Relaxed point defects in BaO3 (Aea2)

Each is one defect in a periodic cell, named by the atoms that it adds and removes. Nearby atoms may have rearranged, and its site needn't be the most stable one. Unless it was free, the lattice is the bulk crystal's, which may come from another functional.

One Ba vacancy (Ba15O48, charge -2), relaxed in r2SCAN:
63
Lattice="5.8629 7.2249 -6.3299 5.8629 -7.2249 -6.3299 -5.8629 7.2249 -6.3299" pbc="T T T"
O 2.352 4.688 -15.158
O 5.364 6.159 -15.133
O 3.519 9.729 -15.144
O 6.015 3.8 -12.893
O 8.632 0.303 -12.787
O 2.944 7.1 -12.767
Ba 5.858 0.003 -12.656
Ba 2.809 3.528 -12.688
Ba 5.859 7.226 -12.659
Ba 2.768 10.76 -12.68
Ba -0.012 7.225 -12.643
O 5.319 2.758 -12.156
O 3.183 0.965 -12.121
O -0.377 2.613 -11.984
O 0.394 11.846 -11.981
O 8.094 1.302 -11.857
O 6.622 4.724 -11.94
O 0.558 4.761 -11.925
O 3.531 6.068 -11.917
O 2.413 8.149 -11.899
O -0.554 9.702 -11.928
O -0.01 0.012 -9.659
O 2.945 3.548 -9.698
O 8.831 3.52 -9.699
O -0.001 7.229 -9.687
Ba 2.806 0.002 -9.628
O 5.861 0.024 -9.649
Ba 8.902 -0.004 -9.62
Ba 5.888 3.562 -9.592
Ba -0.016 3.654 -9.462
Ba 0.004 10.8 -9.467
Ba 3.123 7.22 -9.364
O 5.518 6.121 -9.04
O -3.459 4.568 -8.867
O 2.441 4.622 -8.856
O -2.426 9.817 -8.862
O 3.466 9.862 -8.871
O 2.363 -2.518 -8.81
O 5.197 -0.966 -8.804
O 6.528 1.001 -8.793
O 0.496 1.074 -8.794
O 3.511 2.519 -8.828
O -0.625 6.226 -8.833
O 0.622 8.234 -8.833
O -0.15 3.435 -6.572
O 5.887 -3.507 -6.488
O 5.832 3.528 -6.489
O 2.911 0.084 -6.441
Ba 3.038 3.665 -6.355
O -2.797 6.894 -6.444
Ba 3.094 -3.558 -6.342
O 0.54 4.481 -5.834
O 2.72 6.243 -5.782
O 3.46 -0.951 -5.568
O 2.339 1.127 -5.595
O -0.746 2.504 -5.619
O -2.234 5.9 -5.522
O -0.005 0.039 -3.543
O -2.976 3.68 -3.369
O 2.912 3.658 -3.371
Ba -0.044 3.692 -3.27
Ba 2.727 -0.011 -3.04
O 0.379 1.157 -2.696

One Ba vacancy (Ba15O48, charge -1, atomic moments summing to 0.9 μB), loosely relaxed in r2SCAN:
63
Lattice="5.8629 7.2249 -6.3299 5.8629 -7.2249 -6.3299 -5.8629 7.2249 -6.3299" pbc="T T T"
Ba 3.056 7.216 -15.922
O 2.372 4.7 -15.16
O 3.505 9.751 -15.164
O 5.383 6.155 -15.129
O 5.984 3.765 -12.875
O 8.724 0.245 -12.779
O 2.944 7.115 -12.781
Ba 2.836 3.576 -12.695
Ba 5.859 7.222 -12.663
Ba 2.769 10.736 -12.692
Ba 5.852 0.006 -12.614
O 3.156 0.984 -12.115
O 5.356 2.702 -12.122
O -0.388 2.63 -12.009
O 0.393 11.825 -12.011
O 8.165 1.258 -11.929
O 6.58 4.708 -11.943
O 0.578 4.772 -11.919
O 3.533 6.092 -11.928
O 2.408 8.16 -11.916
O -0.58 9.686 -11.92
O -0.007 0.011 -9.657
O 5.859 0.017 -9.669
O 2.944 3.554 -9.7
O 8.821 3.556 -9.703
O 2.899 10.871 -9.707
Ba 2.79 -0.005 -9.599
Ba 5.885 3.566 -9.554
O 0.002 7.229 -9.624
Ba -0.011 3.643 -9.489
Ba -0.006 10.813 -9.492
Ba 3.088 7.218 -9.395
O 5.483 6.134 -9.031
O -3.467 4.594 -8.86
O 2.445 4.624 -8.851
O -2.432 9.817 -8.851
O 3.472 9.838 -8.865
O 2.373 -2.541 -8.835
O 5.197 -0.971 -8.828
O 6.523 0.995 -8.819
O 0.481 1.078 -8.79
O 3.493 2.512 -8.836
O -0.613 6.224 -8.78
O 0.616 8.229 -8.774
O -0.113 3.48 -6.551
O 5.898 -3.484 -6.493
O 5.819 3.496 -6.494
O 2.91 0.078 -6.449
O -2.872 6.957 -6.443
Ba 3.089 -3.527 -6.347
Ba 5.857 0.002 -6.343
Ba 3.006 3.624 -6.338
O 0.508 4.544 -5.795
O 2.744 6.231 -5.778
O 3.465 -0.954 -5.581
O 2.328 1.108 -5.599
O -0.703 2.527 -5.625
O -2.303 5.943 -5.593
O -0.003 0.025 -3.522
O 2.915 3.657 -3.366
Ba -0.021 3.678 -3.232
Ba 2.766 -0.003 -3.066
O 0.398 1.129 -2.695

One O vacancy (Ba16O47, charge -2), loosely relaxed in r2SCAN:
63
Lattice="5.8629 7.2249 -6.3299 5.8629 -7.2249 -6.3299 -5.8629 7.2249 -6.3299" pbc="T T T"
Ba 5.755 3.845 -15.906
Ba 3.085 7.076 -15.903
O 5.543 6.376 -15.607
O 2.345 4.646 -15.075
O 3.48 9.678 -15.106
O 5.895 3.702 -12.901
O 2.856 7.234 -12.896
Ba 8.766 3.58 -12.679
Ba 11.597 -0.072 -12.582
Ba 5.839 0.04 -12.594
Ba 2.962 3.591 -12.641
Ba 2.911 10.808 -12.628
O 6.432 4.757 -12.054
O 3.451 6.195 -12.075
O 0.522 11.821 -12.12
O 2.265 1.045 -11.994
O 8.334 0.967 -12.018
O -0.57 2.562 -11.957
O 5.415 2.632 -12.029
O 0.57 4.644 -12.022
O 2.338 8.267 -12.003
O 3.086 3.54 -9.832
O 5.847 0.008 -9.701
O 2.949 10.757 -9.666
O 8.85 3.509 -9.649
O 0.019 7.292 -9.628
Ba 5.992 3.646 -9.534
Ba 2.931 7.188 -9.534
Ba 5.813 -3.538 -9.435
Ba 2.5 0.088 -9.412
Ba 0.019 3.574 -9.445
Ba -2.929 7.217 -9.417
O 3.766 2.542 -9.024
O 2.529 4.595 -8.986
O 6.529 0.989 -8.867
O 2.404 -2.645 -8.82
O 5.11 -0.92 -8.847
O -3.32 4.614 -8.806
O -0.47 6.223 -8.754
O 5.345 6.203 -8.804
O 0.58 8.344 -8.789
O 3.512 9.724 -8.801
O -2.379 9.806 -8.819
O 1.137 1.8 -8.158
Ba -0.038 0.125 -6.716
Ba 2.603 3.264 -6.582
O 5.837 3.516 -6.605
O 2.874 7.11 -6.596
O 5.857 -3.643 -6.507
O -3.019 7.228 -6.509
O 2.934 -0.147 -6.385
Ba 5.824 0.021 -6.396
O -0.195 3.791 -6.393
O 3.345 5.995 -5.795
O 5.16 2.579 -5.724
O 3.588 -1.168 -5.566
O -0.551 2.63 -5.577
O -2.452 6.205 -5.648
O 2.327 0.81 -5.48
O 0.496 4.745 -5.541
O 0.03 0.061 -3.292
O 2.842 3.597 -3.309
O 0.55 1.08 -2.384

One O vacancy (Ba16O47, charge -1, atomic moments summing to 0.9 μB), loosely relaxed in r2SCAN:
63
Lattice="5.8629 7.2249 -6.3299 5.8629 -7.2249 -6.3299 -5.8629 7.2249 -6.3299" pbc="T T T"
Ba 5.83 3.677 -15.815
Ba 3.417 7.319 -15.806
O 5.763 6.111 -15.22
O 3.412 9.979 -15.204
O 2.441 4.787 -15.124
O 2.911 7.21 -12.871
O 5.862 3.624 -12.826
Ba 2.941 3.627 -12.669
Ba 8.775 3.593 -12.656
Ba 5.865 -0.003 -12.565
O 8.314 1.009 -11.956
O 2.328 1.073 -11.995
O -0.536 2.588 -12.007
O 5.31 2.567 -11.986
O 0.557 4.683 -11.977
O 3.486 6.19 -12.008
O 2.373 8.27 -12.027
O -0.559 9.78 -11.981
O 0.537 11.871 -12.007
O 6.391 4.653 -11.945
O 5.877 0.009 -9.721
O 2.96 3.496 -9.68
O 3.047 10.638 -9.669
O -0.001 7.238 -9.62
Ba 5.892 -3.511 -9.463
Ba 2.448 -0.083 -9.466
Ba 5.834 3.515 -9.468
Ba 0.034 3.566 -9.491
Ba 2.896 7.21 -9.531
O 2.459 -2.751 -8.872
O 5.091 -0.897 -8.889
O 6.641 0.922 -8.875
O 0.095 1.127 -8.886
O 2.481 4.598 -8.851
O 5.288 6.193 -8.877
O -2.472 9.846 -8.85
O 3.427 2.435 -8.796
O -0.522 6.176 -8.764
O 0.529 8.288 -8.755
O 3.644 9.674 -8.752
O 5.864 -3.572 -6.516
Ba 0.005 0.005 -6.472
O 2.944 -0.005 -6.544
Ba 5.859 0 -6.461
O -0.003 3.613 -6.499
O 5.859 3.586 -6.52
O 2.94 7.178 -6.5
O -2.947 7.257 -6.503
Ba -2.911 3.63 -6.326
Ba 2.911 3.588 -6.329
O 3.493 -1.054 -5.693
O 2.382 1.025 -5.684
O 0.552 4.667 -5.658
O 3.537 6.141 -5.665
O -0.53 2.582 -5.619
O -2.447 6.21 -5.623
O 0 0.009 -3.398
O 2.808 -3.417 -3.338
O 2.898 3.719 -3.346
Ba 2.957 0.011 -3.204
O 0.575 1.044 -2.541
O 2.223 -2.45 -2.418
Ba -0.001 0.012 -0.094

One interstitial Ba atom (Ba17O48, charge +2), loosely relaxed in r2SCAN:
65
Lattice="5.8629 7.2249 -6.3299 5.8629 -7.2249 -6.3299 -5.8629 7.2249 -6.3299" pbc="T T T"
Ba 6.609 6.217 -17.411
O 5.396 7.483 -15.415
O 2.47 4.598 -15.173
O 5.411 6.036 -15.084
O 3.439 9.731 -15.135
O 9.409 2.656 -14.984
O 2.979 7.529 -12.986
O 5.811 3.548 -12.762
Ba 8.535 3.927 -12.722
Ba 3.08 3.654 -12.595
Ba 0.251 7.115 -12.613
O 3.279 6.297 -12.278
O 8.475 1 -12.17
O 1.919 1.156 -12.103
O 0.548 11.201 -12.091
O 2.55 8.494 -11.99
O 3.341 -0.742 -11.87
O 5.438 2.468 -11.863
O 0.762 4.624 -11.86
O 6.096 4.71 -11.935
O 5.909 6.638 -9.81
O 5.949 -0.269 -9.73
Ba 3.105 7.139 -9.69
Ba 8.67 -0.035 -9.557
O 2.914 3.941 -9.635
O 0.044 7.171 -9.645
Ba 0.026 3.639 -9.396
Ba 6.028 3.606 -9.373
Ba -0.036 10.409 -9.412
Ba 3.423 0.301 -9.259
O 2.308 -2.571 -9.157
O 6.199 0.954 -8.976
O 0.844 0.835 -8.916
O 3.502 2.857 -8.865
O 5.513 -1.26 -8.762
O -3.34 4.669 -8.775
O -0.666 6.225 -8.81
O 0.822 8.065 -8.783
O 2.287 4.851 -8.694
O -2.529 9.645 -8.689
O 5.431 6.12 -8.542
Ba 5.233 -6.115 -7.057
O 3.04 -0.042 -6.542
O 0.212 3.986 -6.513
O 3.023 6.981 -6.488
O -3.231 7.33 -6.51
O 5.739 -3.38 -6.358
O 5.746 2.892 -6.442
Ba -2.661 3.717 -6.356
Ba 0.04 7.221 -6.386
Ba -0.069 0.103 -6.348
Ba 3.023 3.673 -6.297
O -0.226 2.757 -5.885
O 2.355 0.991 -5.792
O 3.654 -0.988 -5.616
O 4.03 6.323 -5.64
O 4.929 -4.192 -5.452
O 0.72 4.862 -5.464
O 5.021 2.147 -5.437
O 0.107 0.871 -3.392
O -2.793 3.533 -3.395
O 3.001 -3.615 -3.321
Ba 2.83 -0.03 -3.263
Ba 0.166 3.536 -3.272
O 3.02 3.505 -3.288

One interstitial O atom (Ba16O49, charge -2), relaxed in r2SCAN:
65
Lattice="5.8629 7.2249 -6.3299 5.8629 -7.2249 -6.3299 -5.8629 7.2249 -6.3299" pbc="T T T"
O 5.853 7.112 -15.97
Ba 2.952 7.234 -15.844
O 3.57 9.805 -15.177
O 5.27 6.114 -15.075
O 2.543 1.042 -13.164
O 5.877 3.533 -12.841
Ba 2.966 3.565 -12.786
O 2.96 7.236 -12.775
Ba 0.148 0.103 -12.689
Ba 8.723 3.579 -12.605
Ba 0.023 7.172 -12.531
O 8.146 0.973 -11.975
O 5.359 2.498 -11.965
O 0.578 4.578 -12.004
O 6.331 4.635 -11.998
O 3.511 6.169 -11.951
O -0.387 9.739 -11.966
O 0.525 11.899 -11.999
O 2.417 8.254 -11.883
O 2.242 1.353 -11.735
O 5.781 7.158 -9.761
Ba 2.981 -0.131 -9.673
O 3.019 3.543 -9.702
O -0.016 7.183 -9.639
O 2.8 10.649 -9.562
O 5.919 0.044 -9.507
Ba 0.138 3.515 -9.54
Ba 5.864 3.584 -9.507
Ba 0.024 10.83 -9.507
Ba 2.925 7.179 -9.414
Ba -2.971 7.295 -9.283
O -2.409 9.925 -9.069
O 8.11 -2.509 -8.924
O 3.517 2.467 -8.854
O 2.385 -2.65 -8.76
O 0.573 0.933 -8.816
O -3.484 4.63 -8.838
O 2.504 4.596 -8.834
O -0.532 6.093 -8.821
O 5.342 6.143 -8.806
O 0.489 8.227 -8.754
O 6.512 1.099 -8.682
O 3.47 9.702 -8.685
O 5.389 -0.964 -8.606
O 0.137 3.602 -6.644
O 5.79 -3.651 -6.507
O 5.944 3.579 -6.514
O 2.927 7.214 -6.509
O 2.979 -0.062 -6.396
Ba 3.126 3.543 -6.367
Ba 0.058 -0.004 -6.298
Ba -2.888 3.613 -6.324
Ba -0.179 7.057 -6.26
O -0.438 2.564 -5.793
O 0.862 4.559 -5.823
O -2.529 6.089 -5.73
O 3.559 6.2 -5.674
O 5.18 -4.648 -5.632
O 2.451 1.023 -5.574
O 3.476 -1.092 -5.489
O -1.615 5.322 -4.824
O 2.936 3.818 -3.51
O 2.961 -3.621 -3.361
Ba -0.161 3.743 -3.329
O 0.392 1.08 -2.676

One interstitial O atom (Ba16O49, charge -4), relaxed in r2SCAN:
65
Lattice="5.8629 7.2249 -6.3299 5.8629 -7.2249 -6.3299 -5.8629 7.2249 -6.3299" pbc="T T T"
O 5.729 7.341 -15.895
Ba 2.939 7.274 -15.806
O 2.323 4.74 -15.097
O 5.253 6.206 -15.103
O 3.537 9.887 -15.067
O 9.39 2.585 -14.671
O 2.828 7.558 -13.017
O 9.058 0.154 -12.764
O 5.958 3.545 -12.774
Ba 3.088 3.645 -12.664
Ba 0.19 14.018 -12.62
Ba 5.73 7.303 -12.538
O 3.114 6.349 -12.219
O 2.094 8.516 -12.214
O 2.275 1.172 -12.102
O 5.434 2.433 -11.986
O 0.535 4.501 -12.018
O 8.386 1.12 -11.913
O 6.276 4.645 -11.856
O -0.499 2.383 -11.805
O -0.861 9.344 -11.546
O 1.58 12.495 -11.183
O 0.223 7.321 -9.875
O 5.892 -0.167 -9.806
O 3.043 3.84 -9.823
Ba 3.217 7.585 -9.752
Ba 2.805 -0.208 -9.741
Ba 0.253 11 -9.711
O -2.849 3.755 -9.558
Ba -2.649 7.444 -9.548
Ba 0.199 3.629 -9.41
Ba 5.896 3.537 -9.344
O 3.038 -3.581 -9.226
O -0.337 6.244 -9.069
O 5.238 -1.153 -8.961
O 3.272 2.643 -9.011
O 2.563 4.906 -8.953
O 0.715 8.348 -8.967
O 6.346 0.924 -8.945
O 5.35 6.122 -8.9
O -2.253 10.004 -8.828
O 0.549 1.047 -8.678
O -3.4 4.794 -8.703
O 2.487 -2.531 -8.374
O 0.196 4.285 -6.897
O 5.421 3.918 -6.709
O -2.881 7.492 -6.679
O 5.095 2.497 -6.615
Ba 5.892 -0.152 -6.453
O 2.868 0.086 -6.513
Ba 0.431 7.042 -6.539
O 5.877 -3.88 -6.432
Ba 2.756 3.65 -6.373
Ba -2.449 3.818 -6.1
Ba 3.008 -3.541 -6.015
O -1.983 6.653 -5.919
O 2.226 1.088 -5.669
O 3.449 -0.932 -5.643
O 3.415 6.182 -5.627
O 0.336 4.622 -5.458
O -1.117 1.92 -4.841
O 0.362 -0.196 -3.294
O 2.959 3.779 -3.332
Ba 0.006 3.379 -3.13
O 0.758 0.876 -2.382

One interstitial O atom (Ba16O49, charge -1, atomic moments summing to 0.9 μB), relaxed in r2SCAN:
65
Lattice="5.8629 7.2249 -6.3299 5.8629 -7.2249 -6.3299 -5.8629 7.2249 -6.3299" pbc="T T T"
O 5.873 7.141 -15.988
O 3.527 9.796 -15.165
O 5.297 6.132 -15.103
O 2.574 0.973 -13.156
O 5.881 3.547 -12.837
Ba 2.974 3.598 -12.754
O 2.964 7.23 -12.804
Ba 2.937 10.827 -12.657
Ba 8.771 3.58 -12.606
Ba 0.046 7.168 -12.547
O 8.175 0.989 -11.975
O -0.602 2.544 -11.964
O 5.34 2.517 -11.965
O 0.592 4.58 -11.989
O 6.371 4.633 -11.996
O 3.499 6.16 -11.974
O -0.417 9.737 -11.955
O 0.522 11.889 -11.995
O 2.444 8.263 -11.918
O 2.275 1.188 -11.806
O 5.799 7.187 -9.754
O 2.988 3.555 -9.712
O -0.021 7.195 -9.634
O 2.837 10.671 -9.58
Ba 2.992 -0.096 -9.494
O 5.899 0.013 -9.525
Ba 8.806 -0.009 -9.509
Ba 0.079 3.56 -9.508
Ba 5.883 3.589 -9.501
Ba 0.027 10.829 -9.498
Ba 2.929 7.179 -9.446
Ba -2.971 7.281 -9.395
O -2.404 9.893 -8.993
O 8.14 -2.531 -8.882
O 3.518 2.496 -8.863
O 2.41 -2.643 -8.765
O 0.571 0.97 -8.824
O -3.471 4.648 -8.824
O 2.47 4.603 -8.844
O -0.563 6.128 -8.802
O 5.338 6.15 -8.836
O 0.509 8.233 -8.76
O 6.48 1.077 -8.708
O 3.478 9.703 -8.706
O 5.387 -1.003 -8.619
O 0.111 3.598 -6.62
O 5.839 -3.662 -6.504
O 2.977 -0.06 -6.451
O 5.92 3.571 -6.503
O 2.916 7.208 -6.512
Ba 3.081 3.559 -6.354
Ba -5.803 7.256 -6.371
Ba 0.03 0.001 -6.308
Ba -0.087 7.112 -6.265
O -0.478 2.573 -5.766
O 0.8 4.572 -5.793
O 3.524 6.182 -5.675
O 3.492 -1.088 -5.556
O 2.43 1.015 -5.632
O -2.539 6.176 -5.646
O -1.634 5.377 -4.877
O 2.927 3.76 -3.46
O 2.956 -3.612 -3.35
Ba -0.134 3.726 -3.299
O 0.423 1.078 -2.634

One interstitial O atom (Ba16O49, charge -3, atomic moments summing to 0.9 μB), relaxed in r2SCAN:
65
Lattice="5.8629 7.2249 -6.3299 5.8629 -7.2249 -6.3299 -5.8629 7.2249 -6.3299" pbc="T T T"
O 5.69 7.425 -15.913
Ba 2.909 7.271 -15.792
O 2.325 4.725 -15.111
O 5.262 6.275 -15.117
O 3.492 9.878 -15.084
O 9.459 2.615 -14.779
O 2.803 7.363 -12.957
O 5.935 3.681 -12.773
Ba 3.016 3.635 -12.657
Ba 5.765 7.333 -12.615
Ba 0.174 14.227 -12.597
O 2.504 1.08 -12.154
O 3.299 6.271 -12.114
O 2.099 8.326 -12.135
O 5.415 2.583 -11.958
O 0.557 4.576 -11.955
O 8.456 1.064 -11.941
O 6.375 4.732 -11.864
O -0.446 2.451 -11.832
O -0.925 9.318 -11.569
O 1.437 12.627 -11.166
O 5.867 -0.11 -9.843
O 2.965 3.88 -9.765
O 0.218 7.24 -9.778
Ba 2.775 -0.212 -9.732
Ba 3.189 7.536 -9.698
Ba 0.176 11.049 -9.729
Ba -2.697 7.416 -9.562
Ba 5.884 3.609 -9.374
Ba 0.123 3.659 -9.376
O 3.012 -3.573 -9.306
O 5.241 -1.127 -9.01
O 6.318 0.968 -8.971
O 3.315 2.687 -8.999
O 0.714 8.346 -8.962
O -0.39 6.253 -8.892
O -3.399 4.799 -8.793
O 2.505 4.908 -8.834
O 5.366 6.19 -8.836
O -2.265 9.972 -8.82
O 0.563 1.111 -8.717
O 2.444 -2.564 -8.425
O -2.741 7.306 -6.696
O 5.261 2.45 -6.617
O 5.887 3.764 -6.598
Ba 5.812 -0.173 -6.483
O 2.849 0.079 -6.514
O 0.102 3.713 -6.516
Ba 0.282 7.325 -6.478
O 5.909 -3.765 -6.424
Ba 2.923 3.611 -6.379
O 3.114 7.215 -6.445
Ba -2.884 3.787 -6.17
Ba 3.005 -3.573 -6.084
O -1.973 6.367 -5.9
O 3.404 -0.965 -5.656
O 2.228 1.088 -5.664
O 0.586 4.734 -5.652
O 3.527 6.133 -5.559
O -1.185 2.076 -5.021
O 2.994 -3.503 -3.286
O 0.252 -0.086 -3.315
Ba 0.006 3.49 -3.263
O 2.963 3.749 -3.332
O 0.73 0.986 -2.444

O in place of one Ba atom (Ba15O49, charge -2), loosely relaxed in r2SCAN:
64
Lattice="5.8629 7.2249 -6.3299 5.8629 -7.2249 -6.3299 -5.8629 7.2249 -6.3299" pbc="T T T"
Ba 3.086 7.205 -15.941
O 2.436 4.686 -15.175
O 3.589 9.729 -15.192
O 5.45 6.238 -15.121
O 8.525 0.596 -12.869
O 6.074 3.875 -12.893
O 2.982 7.113 -12.762
Ba 5.765 0.15 -12.668
Ba 2.801 3.564 -12.697
Ba 0.07 7.292 -12.669
Ba 2.954 10.745 -12.709
Ba 5.849 7.194 -12.634
O 5.327 2.856 -12.179
O 3.201 1.05 -12.038
O -0.345 2.635 -12.018
O 0.557 4.801 -11.971
O 0.638 11.664 -12.022
O 6.711 4.753 -11.915
O 3.524 6.069 -11.902
O 2.512 8.193 -11.897
O -0.651 9.697 -11.918
O 8.043 1.384 -11.83
O 2.973 3.567 -9.753
O 5.89 -0.017 -9.673
O 0.014 7.257 -9.693
Ba 5.876 -3.513 -9.566
Ba 2.814 -0.023 -9.618
O 0.032 0.134 -9.613
Ba 5.912 3.601 -9.567
Ba 0.023 3.699 -9.526
Ba -0.046 10.885 -9.547
Ba 3.115 7.232 -9.333
O 5.53 6.152 -9.083
O 2.363 -2.555 -8.872
O 6.537 1.001 -8.851
O 3.543 2.514 -8.919
O -3.403 4.561 -8.869
O 2.473 4.62 -8.88
O 0.603 8.298 -8.862
O 3.536 9.864 -8.902
O 5.217 -0.97 -8.794
O -0.586 6.254 -8.814
O -2.423 9.775 -8.841
O 0.571 1.159 -8.719
O 0.009 3.61 -6.572
O 5.905 -3.482 -6.525
O 2.965 0.009 -6.464
O 5.884 3.424 -6.501
Ba 3.143 -3.518 -6.407
Ba 2.932 3.505 -6.42
O -2.851 7.033 -6.443
O 0.565 4.673 -5.758
O 2.718 6.206 -5.837
O -0.483 2.566 -5.68
O 3.592 -0.981 -5.596
O 2.348 1.018 -5.613
O -2.279 5.973 -5.611
O 3.957 5.827 -5.425
O -0.007 0.103 -3.545
O 3.009 -3.7 -3.394
O -2.942 3.647 -3.414
O 2.91 3.596 -3.37
Ba 2.748 -0.038 -3.068
O 0.435 1.18 -2.679

O in place of one Ba atom (Ba15O49, charge -1, atomic moments summing to 0.9 μB), loosely relaxed in r2SCAN:
64
Lattice="5.8629 7.2249 -6.3299 5.8629 -7.2249 -6.3299 -5.8629 7.2249 -6.3299" pbc="T T T"
Ba 3.094 7.223 -15.961
Ba 5.786 3.696 -15.87
O 2.448 4.703 -15.181
O 3.569 9.751 -15.211
O 5.484 6.267 -15.127
O 8.558 0.553 -12.865
O 6.049 3.857 -12.887
Ba 2.803 3.581 -12.694
O 2.969 7.118 -12.75
Ba 0.036 7.305 -12.691
Ba 3.013 10.712 -12.711
Ba 5.796 0.16 -12.646
Ba 5.862 7.178 -12.636
O 5.32 2.838 -12.158
O 3.189 1.033 -12.073
O -0.301 2.656 -12.062
O 0.673 11.71 -12.055
O 0.569 4.835 -11.97
O -0.635 9.768 -11.958
O 6.705 4.734 -11.924
O 3.525 6.091 -11.883
O 2.471 8.191 -11.895
O 8.069 1.363 -11.846
O 5.873 -0.005 -9.693
O 2.986 3.516 -9.741
O 0.001 7.286 -9.679
Ba 2.8 -0.03 -9.607
O 0.038 0.188 -9.597
Ba 5.929 3.584 -9.578
Ba 0.011 3.684 -9.558
Ba 5.879 -3.493 -9.544
Ba -3.007 7.18 -9.4
Ba 2.984 7.227 -9.342
O 5.473 6.192 -9.056
O 2.383 -2.591 -8.897
O 6.537 0.999 -8.872
O 3.57 2.487 -8.89
O 2.481 4.583 -8.891
O 0.55 8.347 -8.855
O 3.549 9.823 -8.921
O 5.206 -0.961 -8.816
O -3.408 4.587 -8.844
O -0.521 6.249 -8.796
O -2.439 9.784 -8.846
O 0.58 1.191 -8.683
O -0.004 3.599 -6.57
O 5.918 -3.431 -6.543
O 5.917 3.488 -6.502
Ba 3.139 -3.557 -6.414
O 2.965 -0.018 -6.444
Ba 2.864 3.484 -6.429
O -2.919 7.019 -6.426
O 0.508 4.687 -5.763
O 2.728 6.164 -5.812
O -0.438 2.541 -5.665
O 3.593 -1.011 -5.587
O 2.371 0.991 -5.583
O -2.326 5.975 -5.632
O 3.961 5.768 -5.408
O -0.006 0.097 -3.493
O 2.99 -3.662 -3.392
O -2.924 3.607 -3.432
O 2.898 3.605 -3.375
O 0.478 1.14 -2.668

O in place of one Ba atom (Ba15O49, charge -3, atomic moments summing to 0.9 μB), loosely relaxed in r2SCAN:
64
Lattice="5.8629 7.2249 -6.3299 5.8629 -7.2249 -6.3299 -5.8629 7.2249 -6.3299" pbc="T T T"
O 2.492 4.685 -15.183
O 3.65 9.707 -15.154
O 5.481 6.3 -15.11
O 8.19 1.158 -13.107
O 6.048 4.016 -12.95
Ba 5.805 0.234 -12.72
Ba 2.756 3.574 -12.693
Ba 3.001 10.731 -12.677
O 2.962 7.084 -12.646
Ba 5.771 7.191 -12.612
Ba 0.109 7.276 -12.602
O 5.281 2.969 -12.299
O 0.468 4.747 -12.05
O 0.687 11.652 -12.075
O 3.239 1.091 -11.976
O -0.311 2.541 -12.013
O 6.729 4.812 -11.929
O 3.48 6.033 -11.778
O 2.549 8.193 -11.785
O 7.92 1.441 -11.672
Ba 8.963 0.018 -9.779
O 2.992 3.606 -9.78
O -0.228 7.232 -9.76
Ba 5.984 3.51 -9.686
Ba 5.92 -3.471 -9.595
Ba 2.848 -0.04 -9.588
O 5.908 -0.044 -9.628
O 0.076 0.202 -9.581
Ba 0.028 3.705 -9.562
Ba -0.112 10.899 -9.59
Ba 3.184 7.319 -9.052
O 3.581 9.962 -9.063
O 3.578 2.534 -8.977
O 5.615 6.103 -9.034
O 0.521 8.227 -9.008
O 2.278 -2.541 -8.883
O 2.475 4.63 -8.883
O 6.576 0.956 -8.8
O -3.412 4.507 -8.83
O -0.68 6.202 -8.823
O -2.463 9.725 -8.808
O 5.222 -0.985 -8.741
O 0.638 1.204 -8.668
O 5.873 -3.589 -6.565
O 5.908 3.431 -6.557
O 0.02 3.687 -6.607
Ba 2.898 3.414 -6.462
Ba 3.092 -3.642 -6.429
O 2.954 -0.007 -6.445
O -2.838 7.101 -6.423
O 0.608 4.74 -5.798
O 3.112 6 -5.802
O 5.231 2.472 -5.656
O -0.391 2.611 -5.71
O 3.604 -0.995 -5.6
O 2.293 0.964 -5.572
O -2.302 6.001 -5.626
O 4.088 5.356 -5.116
O -0.04 0.062 -3.526
O -2.931 3.784 -3.492
O 3.06 -3.72 -3.354
O 2.878 3.536 -3.351
Ba 2.686 -0.089 -3.062
O 0.346 1.178 -2.674
